Relaxed surfaces of MnFe2O4 (Fd-3m)

Miller indices refer to the conventional cell with roughly a = 8.6 Å. A slab's termination, or an adsorbate's site, needn't be the most stable one. Unless it was free, the lattice is the bulk crystal's, which may come from another functional.

A (100) slab with OH added as an adsorbate (16 Fe, 1 H, 8 Mn and 33 O atoms, net moment 37 μB), relaxed in r2SCAN+U with the first 15 atoms held:
58
Lattice="8.5326 0 0 0 8.5326 0 0 0 22.8126" pbc="T T F"
Mn 8.109 0.43 6.616
O 2.09 0.194 6.859
O 4.081 1.944 6.911
O 6.573 4.444 6.907
O 8.325 6.432 6.868
O 0.112 2.283 6.984
O 6.251 8.415 6.985
Fe 4.1 0.017 7.078
Fe 2.177 2.189 7.078
O 1.929 4.158 7.089
Fe 8.506 4.407 7.068
Fe 6.34 6.341 7.092
O 4.368 6.597 7.111
Mn 5.318 3.207 7.838
Mn 1.215 7.306 7.998
O 8.421 0.114 9.043
O 0.075 4.201 9.033
Fe 6.338 0.024 9.117
O 6.471 2.058 9.146
O 2.014 2.231 9.053
Fe 8.511 2.188 9.098
Fe 2.16 4.259 9.054
Fe 4.26 6.379 9.099
O 6.285 6.537 9.06
O 4.326 8.464 9.054
O 4.19 4.321 9.159
O 2.252 6.253 9.243
Mn 7.434 5.354 10.149
Mn 3.208 1.106 10.221
Fe 0.027 0.032 11.148
O 8.461 2.058 11.129
O 4.158 6.243 11.13
O 6.562 0.149 11.15
Fe 6.384 2.151 11.164
Fe 4.234 4.237 11.171
O 2.204 4.31 11.154
Fe 2.143 6.319 11.239
O 2.013 8.409 11.238
O 6.323 4.153 11.267
O 0.096 6.49 11.268
O 4.35 2.258 11.404
Mn 1.072 3.199 12.455
Fe 2.246 0.021 13.182
O 6.197 2.209 13.228
Fe 6.437 4.2 13.223
O 4.474 4.438 13.221
Mn 4.327 6.416 13.235
Fe 8.282 6.374 13.175
O 2.357 6.558 13.234
Mn 6.356 0.086 13.274
O 2.357 1.907 13.344
O 0.064 8.289 13.254
Fe 4.225 2.257 13.393
O 8.334 4.49 13.404
O 4.262 8.303 13.41
O 6.329 6.395 13.458
O 4.363 2.215 15.179
H 3.483 2.315 15.559

A (100) slab with OH added as an adsorbate (16 Fe, 1 H, 8 Mn and 33 O atoms, net moment 39 μB), relaxed in r2SCAN+U with the first 15 atoms held:
58
Lattice="8.5326 0 0 0 8.5326 0 0 0 22.8126" pbc="T T F"
Mn 8.109 0.43 6.616
O 2.09 0.194 6.859
O 4.081 1.944 6.911
O 6.573 4.444 6.907
O 8.325 6.432 6.868
O 0.112 2.283 6.984
O 6.251 8.415 6.985
Fe 4.1 0.017 7.078
Fe 2.177 2.189 7.078
O 1.929 4.158 7.089
Fe 8.506 4.407 7.068
Fe 6.34 6.341 7.092
O 4.368 6.597 7.111
Mn 5.318 3.207 7.838
Mn 1.215 7.306 7.998
O 8.42 0.116 9.007
O 0.075 4.214 9.033
Fe 6.334 0.016 9.108
O 6.464 2.049 9.123
O 2.013 2.24 9.05
Fe 8.5 2.207 9.079
Fe 2.17 4.258 9.062
Fe 4.266 6.367 9.109
O 6.283 6.528 9.063
O 4.329 8.453 9.051
O 4.193 4.326 9.185
O 2.256 6.252 9.243
Mn 3.226 1.119 10.203
Mn 7.429 5.354 10.174
Fe 0.049 0.035 11.067
O 6.573 0.141 11.137
Fe 6.344 2.129 11.134
O 8.448 2.062 11.079
Fe 4.233 4.223 11.235
O 2.2 4.324 11.184
O 4.136 6.244 11.18
Fe 2.143 6.342 11.231
O 0.098 6.515 11.249
O 2.025 8.422 11.186
O 6.334 4.134 11.283
O 4.355 2.253 11.37
Mn 1.01 3.19 12.405
Fe 2.127 0.043 13.184
O 6.272 2.131 13.222
Fe 6.469 4.089 13.239
Fe 8.432 6.384 13.2
Mn 4.43 6.471 13.233
O 0.198 8.425 13.195
Mn 6.56 0.13 13.294
O 2.218 1.863 13.337
O 4.555 4.347 13.273
O 2.054 6.68 13.256
O 8.327 4.479 13.392
O 3.965 8.518 13.444
Fe 4.184 2.139 13.544
O 6.552 6.644 13.531
O 4.46 2.253 15.37
H 3.717 2.012 15.929

A (100) slab with OH added as an adsorbate (16 Fe, 1 H, 8 Mn and 33 O atoms, net moment 41 μB), relaxed in r2SCAN+U with the first 15 atoms held:
58
Lattice="8.5326 0 0 0 8.5326 0 0 0 22.8126" pbc="T T F"
Mn 8.109 0.43 6.616
O 2.09 0.194 6.859
O 4.081 1.944 6.911
O 6.573 4.444 6.907
O 8.325 6.432 6.868
O 0.112 2.283 6.984
O 6.251 8.415 6.985
Fe 4.1 0.017 7.078
Fe 2.177 2.189 7.078
O 1.929 4.158 7.089
Fe 8.506 4.407 7.068
Fe 6.34 6.341 7.092
O 4.368 6.597 7.111
Mn 5.318 3.207 7.838
Mn 1.215 7.306 7.998
O 8.423 0.113 9.049
O 0.077 4.203 9.033
Fe 6.341 0.028 9.119
O 6.475 2.058 9.142
O 2.013 2.232 9.053
Fe 8.507 2.186 9.101
Fe 2.155 4.259 9.05
O 4.188 4.331 9.142
Fe 4.261 6.388 9.1
O 6.284 6.538 9.06
O 4.325 8.462 9.055
O 2.252 6.256 9.249
Mn 7.44 5.361 10.147
Mn 3.213 1.113 10.223
O 8.458 2.054 11.127
Fe 4.24 4.22 11.134
O 4.16 6.228 11.143
Fe 0.029 0.039 11.159
O 6.557 0.148 11.152
Fe 6.354 2.149 11.171
O 2.206 4.303 11.158
Fe 2.15 6.31 11.241
O 6.33 4.16 11.268
O 0.105 6.492 11.27
O 2.025 8.407 11.253
O 4.361 2.271 11.354
Mn 1.063 3.179 12.448
Fe 2.304 0.014 13.18
O 6.216 2.223 13.239
Fe 6.481 4.215 13.212
O 4.465 4.419 13.243
Mn 4.329 6.396 13.249
Fe 8.293 6.386 13.175
O 2.367 6.554 13.247
Mn 6.351 0.113 13.269
O 0.018 8.286 13.254
O 2.334 1.905 13.362
O 8.367 4.498 13.403
O 6.319 6.34 13.458
O 4.282 8.265 13.452
Fe 4.184 2.44 13.576
O 4.445 2.321 15.399
H 3.659 2.266 15.95

A (100) slab with OH added as an adsorbate (16 Fe, 1 H, 8 Mn and 33 O atoms, net moment 41 μB), relaxed in r2SCAN+U with the first 15 atoms held:
58
Lattice="8.5326 0 0 0 8.5326 0 0 0 22.8126" pbc="T T F"
Mn 8.109 0.43 6.616
O 2.09 0.194 6.859
O 4.081 1.944 6.911
O 6.573 4.444 6.907
O 8.325 6.432 6.868
O 0.112 2.283 6.984
O 6.251 8.415 6.985
Fe 4.1 0.017 7.078
Fe 2.177 2.189 7.078
O 1.929 4.158 7.089
Fe 8.506 4.407 7.068
Fe 6.34 6.341 7.092
O 4.368 6.597 7.111
Mn 5.318 3.207 7.838
Mn 1.215 7.306 7.998
O 8.426 0.119 9.016
O 2.016 2.248 9.049
O 0.08 4.218 9.035
O 4.324 8.449 9.048
Fe 6.347 0.009 9.083
O 6.475 2.052 9.096
Fe 8.511 2.199 9.085
Fe 2.162 4.267 9.061
Fe 4.262 6.379 9.113
O 6.28 6.517 9.064
O 4.193 4.333 9.184
O 2.254 6.261 9.266
Mn 3.223 1.126 10.19
Mn 7.445 5.364 10.183
Fe 0.023 0.056 11.126
O 6.528 0.132 11.073
Fe 6.333 2.109 11.086
O 8.452 2.07 11.089
Fe 4.245 4.21 11.209
O 2.21 4.316 11.204
O 4.129 6.226 11.218
O 2.034 8.444 11.238
O 4.365 2.262 11.342
O 6.352 4.117 11.273
Fe 2.135 6.326 11.265
O 0.111 6.524 11.267
Mn 1.051 3.168 12.456
Fe 2.475 0.071 13.121
Mn 6.403 0.043 13.231
O 6.303 2.036 13.196
Fe 6.551 3.984 13.207
Fe 8.463 6.459 13.218
O 8.308 8.455 13.152
O 4.642 4.295 13.308
Mn 4.427 6.369 13.274
O 2.026 6.713 13.306
O 2.33 1.922 13.398
O 8.331 4.509 13.407
O 4.407 8.524 13.394
O 6.494 6.705 13.533
Fe 4.25 2.243 13.626
O 4.542 2.249 15.447
H 3.779 2.22 16.03

A (100) slab with OH added as an adsorbate (16 Fe, 1 H, 8 Mn and 33 O atoms, net moment 39 μB), relaxed in r2SCAN+U with the first 15 atoms held:
58
Lattice="8.5326 0 0 0 8.5326 0 0 0 22.8126" pbc="T T F"
Mn 8.109 0.43 6.616
O 2.09 0.194 6.859
O 4.081 1.944 6.911
O 6.573 4.444 6.907
O 8.325 6.432 6.868
O 0.112 2.283 6.984
O 6.251 8.415 6.985
Fe 4.1 0.017 7.078
Fe 2.177 2.189 7.078
O 1.929 4.158 7.089
Fe 8.506 4.407 7.068
Fe 6.34 6.341 7.092
O 4.368 6.597 7.111
Mn 5.318 3.207 7.838
Mn 1.215 7.306 7.998
O 8.423 0.114 9.03
O 0.084 4.205 9.032
Fe 6.334 0.035 9.108
O 6.48 2.063 9.133
O 2.02 2.234 9.051
Fe 8.508 2.192 9.096
Fe 2.169 4.256 9.052
Fe 4.263 6.386 9.109
O 6.275 6.538 9.062
O 4.321 8.457 9.054
O 4.2 4.336 9.167
O 2.257 6.254 9.242
Mn 7.437 5.361 10.141
Mn 3.223 1.117 10.223
Fe 0.025 0.023 11.118
O 6.544 0.148 11.122
O 8.472 2.045 11.11
Fe 6.369 2.145 11.172
Fe 4.247 4.211 11.181
O 2.219 4.306 11.157
O 4.115 6.231 11.199
Fe 2.122 6.32 11.226
O 0.1 6.51 11.211
O 2.03 8.417 11.248
O 6.343 4.161 11.265
O 4.376 2.26 11.362
Mn 1.098 3.16 12.412
Fe 2.342 0.047 13.176
Mn 6.341 0.064 13.244
O 6.302 2.211 13.227
Fe 6.538 4.208 13.204
Fe 8.504 6.408 13.205
O 8.466 8.277 13.203
O 4.557 4.337 13.281
O 8.439 4.551 13.327
Mn 4.399 6.367 13.252
O 1.89 6.598 13.271
O 2.329 1.92 13.384
O 6.637 6.354 13.488
O 4.23 8.365 13.455
Fe 4.242 2.33 13.602
O 4.507 2.244 15.424
H 3.731 2.108 15.973

A (100) slab with OH added as an adsorbate (16 Fe, 1 H, 8 Mn and 33 O atoms, net moment 41 μB), relaxed in r2SCAN+U with the first 15 atoms held:
58
Lattice="8.5326 0 0 0 8.5326 0 0 0 22.8126" pbc="T T F"
Mn 8.109 0.43 6.616
O 2.09 0.194 6.859
O 4.081 1.944 6.911
O 6.573 4.444 6.907
O 8.325 6.432 6.868
O 0.112 2.283 6.984
O 6.251 8.415 6.985
Fe 4.1 0.017 7.078
Fe 2.177 2.189 7.078
O 1.929 4.158 7.089
Fe 8.506 4.407 7.068
Fe 6.34 6.341 7.092
O 4.368 6.597 7.111
Mn 5.318 3.207 7.838
Mn 1.215 7.306 7.998
O 0.075 4.207 9.037
Fe 2.154 4.246 9.047
Fe 6.34 0.041 9.126
O 8.422 0.109 9.054
O 2.009 2.23 9.052
Fe 8.494 2.187 9.112
O 4.19 4.33 9.147
Fe 4.286 6.378 9.092
O 6.293 6.536 9.065
O 4.326 8.454 9.054
O 6.474 2.06 9.158
O 2.272 6.252 9.21
Mn 3.219 1.117 10.213
Mn 7.447 5.368 10.174
O 8.459 2.045 11.138
Fe 4.232 4.204 11.142
O 2.199 4.313 11.145
Fe 0.014 0.023 11.171
O 6.551 0.14 11.155
Fe 6.36 2.152 11.231
O 4.146 6.231 11.162
Fe 2.183 6.335 11.156
O 2.028 8.416 11.248
O 6.32 4.175 11.282
O 0.156 6.481 11.267
O 4.361 2.264 11.353
Mn 1.057 3.179 12.445
Fe 2.326 0.061 13.167
Fe 6.468 4.344 13.219
O 4.405 4.397 13.238
Fe 0.225 6.356 13.213
O 6.209 2.23 13.252
Mn 4.276 6.346 13.29
O 2.217 6.542 13.263
O 8.511 8.249 13.256
Mn 6.347 8.521 13.268
O 2.337 1.923 13.364
O 8.37 4.518 13.414
O 6.165 6.309 13.524
O 4.231 8.228 13.456
Fe 4.225 2.427 13.605
O 4.409 2.282 15.434
H 3.596 2.209 15.942

A (100) slab with OH added as an adsorbate (16 Fe, 1 H, 8 Mn and 33 O atoms, net moment 41 μB), relaxed in r2SCAN+U with the first 15 atoms held:
58
Lattice="8.5326 0 0 0 8.5326 0 0 0 22.8126" pbc="T T F"
Mn 8.109 0.43 6.616
O 2.09 0.194 6.859
O 4.081 1.944 6.911
O 6.573 4.444 6.907
O 8.325 6.432 6.868
O 0.112 2.283 6.984
O 6.251 8.415 6.985
Fe 4.1 0.017 7.078
Fe 2.177 2.189 7.078
O 1.929 4.158 7.089
Fe 8.506 4.407 7.068
Fe 6.34 6.341 7.092
O 4.368 6.597 7.111
Mn 5.318 3.207 7.838
Mn 1.215 7.306 7.998
O 8.427 0.119 9.016
O 2.016 2.247 9.049
O 0.08 4.218 9.036
O 4.324 8.449 9.048
Fe 6.347 0.008 9.083
O 6.476 2.052 9.095
Fe 8.512 2.199 9.085
Fe 2.162 4.267 9.062
Fe 4.261 6.378 9.114
O 6.28 6.517 9.064
O 4.193 4.334 9.184
O 2.254 6.262 9.266
Mn 3.223 1.125 10.191
Mn 7.444 5.363 10.183
Fe 0.024 0.057 11.126
O 6.528 0.133 11.072
Fe 6.332 2.109 11.084
O 8.452 2.07 11.089
Fe 4.245 4.211 11.211
O 2.209 4.317 11.204
O 4.127 6.228 11.216
O 2.034 8.444 11.24
O 4.364 2.262 11.343
O 6.352 4.116 11.274
Fe 2.135 6.327 11.266
O 0.11 6.524 11.267
Mn 1.049 3.17 12.455
Fe 2.469 0.071 13.125
Mn 6.403 0.043 13.23
O 6.302 2.034 13.192
Fe 6.546 3.979 13.21
Fe 8.461 6.457 13.218
O 8.309 8.456 13.151
O 4.637 4.299 13.302
Mn 4.43 6.375 13.272
O 2.022 6.712 13.308
O 2.328 1.924 13.398
O 8.327 4.508 13.407
O 4.403 8.525 13.394
O 6.494 6.708 13.536
Fe 4.247 2.24 13.624
O 4.57 2.268 15.441
H 3.816 2.311 16.035

A (100) slab (16 Fe, 8 Mn and 32 O atoms, net moment 40 μB), relaxed in r2SCAN+U with the first 15 atoms held:
56
Lattice="8.5326 0 0 0 8.5326 0 0 0 22.8126" pbc="T T F"
Mn 8.109 0.43 6.616
O 2.09 0.194 6.859
O 4.081 1.944 6.911
O 6.573 4.444 6.907
O 8.325 6.432 6.868
O 0.112 2.283 6.984
O 6.251 8.415 6.985
Fe 4.1 0.017 7.078
Fe 2.177 2.189 7.078
O 1.929 4.158 7.089
Fe 8.506 4.407 7.068
Fe 6.34 6.341 7.092
O 4.368 6.597 7.111
Mn 5.318 3.207 7.838
Mn 1.215 7.306 7.998
O 2.004 2.232 9.048
O 0.077 4.208 9.037
O 4.33 8.447 9.047
Fe 6.34 0.039 9.121
O 8.427 0.108 9.059
O 6.487 2.061 9.148
Fe 8.499 2.191 9.109
Fe 2.161 4.247 9.053
Fe 4.283 6.37 9.096
O 6.294 6.538 9.065
O 4.189 4.34 9.152
O 2.264 6.253 9.22
Mn 3.195 1.086 10.181
Mn 7.443 5.365 10.171
O 8.458 2.05 11.143
Fe 0.013 0.022 11.166
O 6.551 0.145 11.153
Fe 6.379 2.159 11.214
O 4.382 2.26 11.228
Fe 4.227 4.211 11.174
O 2.196 4.307 11.162
O 4.137 6.249 11.164
Fe 2.175 6.331 11.171
O 6.317 4.177 11.287
O 0.145 6.479 11.269
O 2.019 8.423 11.269
Mn 1.045 3.181 12.477
Fe 2.251 0.043 13.203
Fe 6.429 4.342 13.224
Fe 0.19 6.344 13.214
Mn 6.336 8.517 13.247
O 6.172 2.227 13.276
Fe 4.174 2.283 13.334
O 4.423 4.445 13.259
Mn 4.277 6.367 13.291
O 2.192 6.529 13.273
O 8.521 8.251 13.264
O 8.339 4.512 13.438
O 2.274 1.899 13.454
O 6.179 6.351 13.527
O 4.192 8.258 13.504

A (100) slab with O added as an adsorbate (16 Fe, 8 Mn and 33 O atoms, net moment 38 μB), relaxed in r2SCAN+U with the first 15 atoms held:
57
Lattice="8.5326 0 0 0 8.5326 0 0 0 22.8126" pbc="T T F"
Mn 8.109 0.43 6.616
O 2.09 0.194 6.859
O 4.081 1.944 6.911
O 6.573 4.444 6.907
O 8.325 6.432 6.868
O 0.112 2.283 6.984
O 6.251 8.415 6.985
Fe 4.1 0.017 7.078
Fe 2.177 2.189 7.078
O 1.929 4.158 7.089
Fe 8.506 4.407 7.068
Fe 6.34 6.341 7.092
O 4.368 6.597 7.111
Mn 5.318 3.207 7.838
Mn 1.215 7.306 7.998
Fe 6.358 0.056 9.046
O 8.416 0.122 8.991
O 2.01 2.247 9.05
O 0.085 4.208 9.03
O 6.471 2.062 9.132
Fe 8.491 2.179 9.102
Fe 2.154 4.264 9.061
Fe 4.264 6.378 9.078
O 6.267 6.525 9.063
O 4.318 8.441 9.05
O 4.191 4.351 9.178
O 2.274 6.272 9.264
Mn 3.181 1.095 10.196
Mn 7.431 5.335 10.151
O 6.52 0.098 11.046
O 8.434 2.044 11.113
Fe 8.519 0.022 11.204
Fe 6.367 2.107 11.23
Fe 4.243 4.175 11.182
O 2.218 4.343 11.161
Fe 2.121 6.356 11.246
O 1.992 8.398 11.207
O 4.363 2.21 11.326
O 6.299 4.143 11.252
O 4.151 6.258 11.346
O 0.072 6.489 11.269
Mn 5.45 7.594 12.337
Mn 1.053 3.201 12.41
Fe 2.096 0.107 13.175
O 6.179 2.241 13.204
Fe 6.497 4.204 13.211
Fe 8.374 6.409 13.23
O 0.13 8.354 13.182
O 4.073 0.158 13.311
O 2.35 1.983 13.306
O 4.425 4.052 13.263
O 2.024 6.588 13.342
O 8.382 4.468 13.377
O 6.39 6.181 13.435
Fe 4.276 2.062 13.471
Mn 3.734 5.788 13.734
O 4.327 2.124 15.088

A (100) slab with O added as an adsorbate (16 Fe, 8 Mn and 33 O atoms, net moment 40 μB), relaxed in r2SCAN+U with the first 15 atoms held:
57
Lattice="8.5326 0 0 0 8.5326 0 0 0 22.8126" pbc="T T F"
Mn 8.109 0.43 6.616
O 2.09 0.194 6.859
O 4.081 1.944 6.911
O 6.573 4.444 6.907
O 8.325 6.432 6.868
O 0.112 2.283 6.984
O 6.251 8.415 6.985
Fe 4.1 0.017 7.078
Fe 2.177 2.189 7.078
O 1.929 4.158 7.089
Fe 8.506 4.407 7.068
Fe 6.34 6.341 7.092
O 4.368 6.597 7.111
Mn 5.318 3.207 7.838
Mn 1.215 7.306 7.998
O 8.43 0.112 9.024
O 2.001 2.244 9.038
O 0.063 4.232 9.037
O 4.338 8.438 9.048
Fe 6.346 0.017 9.121
O 6.473 2.042 9.139
Fe 8.491 2.214 9.068
Fe 2.146 4.268 9.062
Fe 4.258 6.376 9.109
O 6.282 6.527 9.071
O 4.183 4.333 9.158
O 2.243 6.263 9.264
Mn 3.193 1.091 10.14
Mn 7.443 5.386 10.214
Fe 0.072 0.047 11.092
O 8.484 2.076 11.067
O 6.607 0.122 11.159
Fe 6.442 2.133 11.188
Fe 4.236 4.228 11.162
O 2.193 4.298 11.159
O 4.118 6.214 11.211
O 2.065 8.41 11.23
O 4.384 2.212 11.256
O 6.315 4.133 11.27
Fe 2.116 6.314 11.267
O 0.08 6.547 11.371
Mn 1.075 3.127 12.46
Fe 2.321 0.055 13.184
O 0.307 0.343 13.196
O 6.219 2.123 13.238
Fe 4.258 2.169 13.222
Fe 6.451 4.218 13.232
Mn 6.239 8.413 13.229
O 4.418 4.159 13.268
Fe 8.495 6.222 13.312
Mn 4.228 6.277 13.331
O 2.039 6.586 13.296
O 2.398 1.971 13.386
O 8.366 4.343 13.44
O 6.341 6.153 13.497
O 4.227 8.486 13.521
O 8.082 7.982 14.066

A (100) slab with O added as an adsorbate (16 Fe, 8 Mn and 33 O atoms, net moment 38 μB), relaxed in r2SCAN+U with the first 15 atoms held:
57
Lattice="8.5326 0 0 0 8.5326 0 0 0 22.8126" pbc="T T F"
Mn 8.109 0.43 6.616
O 2.09 0.194 6.859
O 4.081 1.944 6.911
O 6.573 4.444 6.907
O 8.325 6.432 6.868
O 0.112 2.283 6.984
O 6.251 8.415 6.985
Fe 4.1 0.017 7.078
Fe 2.177 2.189 7.078
O 1.929 4.158 7.089
Fe 8.506 4.407 7.068
Fe 6.34 6.341 7.092
O 4.368 6.597 7.111
Mn 5.318 3.207 7.838
Mn 1.215 7.306 7.998
O 8.415 0.132 8.999
O 0.082 4.192 9.029
Fe 6.363 0.051 9.064
O 2.011 2.232 9.053
Fe 8.497 2.173 9.104
Fe 2.16 4.256 9.056
Fe 4.254 6.382 9.082
O 6.274 6.536 9.06
O 4.324 8.463 9.052
O 6.463 2.07 9.173
O 4.195 4.329 9.173
O 2.257 6.251 9.247
Mn 7.428 5.331 10.136
Mn 3.187 1.101 10.205
O 6.525 0.126 11.084
O 8.445 2.043 11.141
O 2.23 4.3 11.137
Fe 0.014 0.018 11.247
O 6.288 4.142 11.249
Fe 4.251 4.266 11.183
Fe 2.111 6.315 11.244
O 4.177 6.285 11.183
O 0.068 6.509 11.221
O 2.04 8.387 11.248
Fe 6.413 2.125 11.252
O 4.356 2.211 11.435
Mn 5.435 7.561 12.306
Mn 1.099 3.172 12.442
Fe 6.483 4.289 13.213
Fe 8.43 6.362 13.199
O 0.193 8.34 13.207
Fe 2.155 8.517 13.219
O 2.444 1.915 13.345
O 6.135 2.307 13.256
O 4.372 4.287 13.26
O 1.905 6.354 13.252
Fe 4.256 2.27 13.389
O 8.369 4.394 13.355
O 6.47 6.225 13.4
O 3.953 8.007 13.591
Mn 3.753 6.025 13.906
O 4.44 2.137 15.128

A (100) slab with O added as an adsorbate (16 Fe, 8 Mn and 33 O atoms, net moment 38 μB), relaxed in r2SCAN+U with the first 15 atoms held:
57
Lattice="8.5326 0 0 0 8.5326 0 0 0 22.8126" pbc="T T F"
Mn 8.109 0.43 6.616
O 2.09 0.194 6.859
O 4.081 1.944 6.911
O 6.573 4.444 6.907
O 8.325 6.432 6.868
O 0.112 2.283 6.984
O 6.251 8.415 6.985
Fe 4.1 0.017 7.078
Fe 2.177 2.189 7.078
O 1.929 4.158 7.089
Fe 8.506 4.407 7.068
Fe 6.34 6.341 7.092
O 4.368 6.597 7.111
Mn 5.318 3.207 7.838
Mn 1.215 7.306 7.998
O 8.424 0.128 9.011
O 0.084 4.203 9.029
Fe 6.35 0.064 9.055
O 2.009 2.234 9.052
Fe 8.482 2.191 9.1
Fe 2.165 4.243 9.059
Fe 4.261 6.368 9.083
O 6.274 6.538 9.061
O 4.323 8.458 9.053
O 6.467 2.068 9.153
O 4.189 4.328 9.184
O 2.255 6.242 9.238
Mn 7.429 5.334 10.139
Mn 3.202 1.12 10.213
O 6.544 0.124 11.073
O 8.451 2.046 11.119
Fe 0.036 0.038 11.161
Fe 4.241 4.221 11.216
O 2.214 4.313 11.174
Fe 2.113 6.318 11.208
O 4.157 6.282 11.19
O 0.069 6.519 11.227
O 2.047 8.361 11.198
Fe 6.383 2.127 11.281
O 6.291 4.159 11.255
O 4.36 2.219 11.417
Mn 5.417 7.557 12.238
Mn 1.077 3.13 12.45
O 6.191 2.323 13.246
Fe 6.47 4.268 13.218
Fe 8.392 6.385 13.187
O 0.271 8.394 13.179
Fe 2.138 8.481 13.208
O 2.371 1.759 13.283
O 4.397 4.304 13.273
O 8.396 4.458 13.338
O 1.91 6.526 13.295
O 6.469 6.271 13.396
Fe 4.273 2.23 13.514
O 3.91 8.089 13.535
Mn 3.788 6.042 13.9
O 4.288 2.242 15.136

A (100) slab with O added as an adsorbate (16 Fe, 8 Mn and 33 O atoms, net moment 38 μB), relaxed in r2SCAN+U with the first 15 atoms held:
57
Lattice="8.5326 0 0 0 8.5326 0 0 0 22.8126" pbc="T T F"
Mn 8.109 0.43 6.616
O 2.09 0.194 6.859
O 4.081 1.944 6.911
O 6.573 4.444 6.907
O 8.325 6.432 6.868
O 0.112 2.283 6.984
O 6.251 8.415 6.985
Fe 4.1 0.017 7.078
Fe 2.177 2.189 7.078
O 1.929 4.158 7.089
Fe 8.506 4.407 7.068
Fe 6.34 6.341 7.092
O 4.368 6.597 7.111
Mn 5.318 3.207 7.838
Mn 1.215 7.306 7.998
O 8.416 0.123 9.018
O 0.086 4.193 9.029
Fe 6.347 0.06 9.063
O 2.013 2.229 9.055
Fe 8.492 2.178 9.105
Fe 2.163 4.247 9.058
Fe 4.255 6.377 9.08
O 6.274 6.542 9.057
O 4.317 8.466 9.053
O 6.469 2.069 9.161
O 4.193 4.33 9.172
O 2.253 6.245 9.241
Mn 7.431 5.338 10.123
Mn 3.204 1.124 10.231
O 6.518 0.117 11.087
O 8.447 2.032 11.129
Fe 0.011 0.016 11.189
Fe 4.255 4.236 11.187
O 6.293 4.168 11.235
O 2.233 4.307 11.155
Fe 2.127 6.322 11.223
O 4.167 6.286 11.169
O 0.079 6.504 11.206
O 2.038 8.376 11.234
Fe 6.39 2.128 11.266
O 4.376 2.232 11.432
Mn 5.398 7.544 12.278
Mn 1.089 3.153 12.424
Fe 2.141 0.024 13.21
Fe 6.452 4.286 13.207
Fe 8.453 6.38 13.182
O 0.182 8.304 13.191
O 2.401 1.886 13.297
O 6.214 2.392 13.254
O 4.472 4.356 13.285
O 8.336 4.444 13.322
O 1.864 6.366 13.269
O 6.539 6.227 13.358
Fe 4.273 2.278 13.518
O 3.916 7.997 13.588
Mn 3.703 6.024 13.969
O 4.296 2.278 15.139

A (100) slab with O added as an adsorbate (16 Fe, 8 Mn and 33 O atoms, net moment 40 μB), relaxed in r2SCAN+U with the first 15 atoms held:
57
Lattice="8.5326 0 0 0 8.5326 0 0 0 22.8126" pbc="T T F"
Mn 8.109 0.43 6.616
O 2.09 0.194 6.859
O 4.081 1.944 6.911
O 6.573 4.444 6.907
O 8.325 6.432 6.868
O 0.112 2.283 6.984
O 6.251 8.415 6.985
Fe 4.1 0.017 7.078
Fe 2.177 2.189 7.078
O 1.929 4.158 7.089
Fe 8.506 4.407 7.068
Fe 6.34 6.341 7.092
O 4.368 6.597 7.111
Mn 5.318 3.207 7.838
Mn 1.215 7.306 7.998
O 8.422 0.141 9.005
O 0.086 4.195 9.027
Fe 2.159 4.251 9.045
O 4.325 8.463 9.047
Fe 6.357 0.06 9.062
O 2.009 2.236 9.052
Fe 8.492 2.183 9.099
Fe 4.257 6.378 9.085
O 6.276 6.54 9.056
O 6.482 2.07 9.16
O 4.176 4.33 9.171
O 2.251 6.237 9.246
Mn 7.438 5.34 10.126
Mn 3.207 1.12 10.206
O 6.532 0.124 11.083
Fe 0.022 0.035 11.209
O 8.474 2.068 11.164
Fe 4.256 4.243 11.192
O 6.28 4.16 11.21
O 2.196 4.289 11.188
Fe 2.131 6.333 11.236
O 4.174 6.289 11.169
O 0.08 6.536 11.181
O 2.05 8.377 11.209
Fe 6.382 2.122 11.275
O 4.379 2.235 11.379
Mn 5.456 7.539 12.316
Mn 1.105 3.174 12.383
O 2.339 1.981 13.11
O 8.431 4.357 13.089
Fe 8.457 6.399 13.143
Fe 2.161 0.024 13.172
O 6.175 2.345 13.245
O 4.401 4.345 13.235
Fe 6.465 4.276 13.163
O 1.897 6.364 13.244
O 0.202 8.358 13.171
Fe 4.258 2.294 13.446
O 6.542 6.21 13.416
O 3.944 8.038 13.558
Mn 3.728 6.042 13.927
O 4.176 2.233 15.068

A (100) slab with O added as an adsorbate (16 Fe, 8 Mn and 33 O atoms, net moment 40 μB), relaxed in r2SCAN+U with the first 15 atoms held:
57
Lattice="8.5326 0 0 0 8.5326 0 0 0 22.8126" pbc="T T F"
Mn 8.109 0.43 6.616
O 2.09 0.194 6.859
O 4.081 1.944 6.911
O 6.573 4.444 6.907
O 8.325 6.432 6.868
O 0.112 2.283 6.984
O 6.251 8.415 6.985
Fe 4.1 0.017 7.078
Fe 2.177 2.189 7.078
O 1.929 4.158 7.089
Fe 8.506 4.407 7.068
Fe 6.34 6.341 7.092
O 4.368 6.597 7.111
Mn 5.318 3.207 7.838
Mn 1.215 7.306 7.998
O 8.413 0.126 9.01
O 0.083 4.194 9.03
O 4.322 8.469 9.045
Fe 6.354 0.05 9.052
O 2.008 2.237 9.053
Fe 8.484 2.179 9.109
Fe 2.164 4.255 9.061
Fe 4.257 6.385 9.075
O 6.278 6.536 9.05
O 6.462 2.046 9.172
O 4.197 4.344 9.18
O 2.261 6.25 9.243
Mn 7.438 5.345 10.13
Mn 3.203 1.13 10.209
O 6.498 0.021 11.104
O 8.432 2.029 11.131
Fe 0.022 0.023 11.204
Fe 4.258 4.23 11.199
O 6.298 4.158 11.222
O 2.242 4.322 11.162
Fe 2.124 6.327 11.236
O 4.199 6.372 11.166
O 0.1 6.513 11.196
O 2.052 8.386 11.216
Fe 6.384 2.131 11.289
O 4.373 2.235 11.394
Mn 5.36 7.572 12.274
Mn 1.084 3.161 12.467
Fe 2.143 0.009 13.18
O 6.191 2.352 13.233
O 4.422 4.35 13.242
Fe 6.475 4.308 13.183
Fe 8.434 6.407 13.166
O 0.191 8.369 13.167
O 2.423 1.869 13.285
O 8.364 4.461 13.342
O 6.468 6.342 13.271
O 1.921 6.426 13.264
Fe 4.279 2.302 13.511
O 4.074 7.935 13.533
Mn 3.705 5.983 13.979
O 4.308 2.278 15.138
